Relaxed structures: P6422 TaSi2(0001) on Pm-3m FeNi3(111)

1 cell of TaSi2(0001) on 1 of FeNi3(111), with [2-1-10] along [10-1]; the film is strained by +4.0% and +4.0% in the plane and −1.4% along its normal. The learned potential PET-MAD placed the film on the substrate, for up to three pairs of terminations. DFT then relaxed up to 6 Å on each side of the interface, with the rest of the substrate held and the rest of the film rigid, and the same atoms of each slab alone.

The strained slab of P6422 TaSi2(0001) alone (12 Si and 6 Ta atoms), relaxed in r2SCAN+rVV10:
18
Lattice="4.9563 0 0 -2.4781 4.2923 0 0 0 24" pbc="T T F"
Si -0.666 1.362 6.546
Si 2.129 2.773 6.546
Ta -0.507 4.212 6.735
Ta 0.732 2.066 8.732
Si 3.314 0.575 8.755
Si -1.848 3.557 8.754
Si 0.671 0.595 10.908
Ta 3.212 2.066 10.909
Si 0.796 3.537 10.91
Si -0.502 1.292 13.069
Si 1.973 2.84 13.07
Ta -0.508 4.212 13.078
Si 3.271 0.601 15.211
Ta 0.736 2.063 15.22
Si -1.8 3.532 15.212
Ta 3.207 2.064 17.253
Si 0.769 0.554 17.373
Si 0.696 3.581 17.37
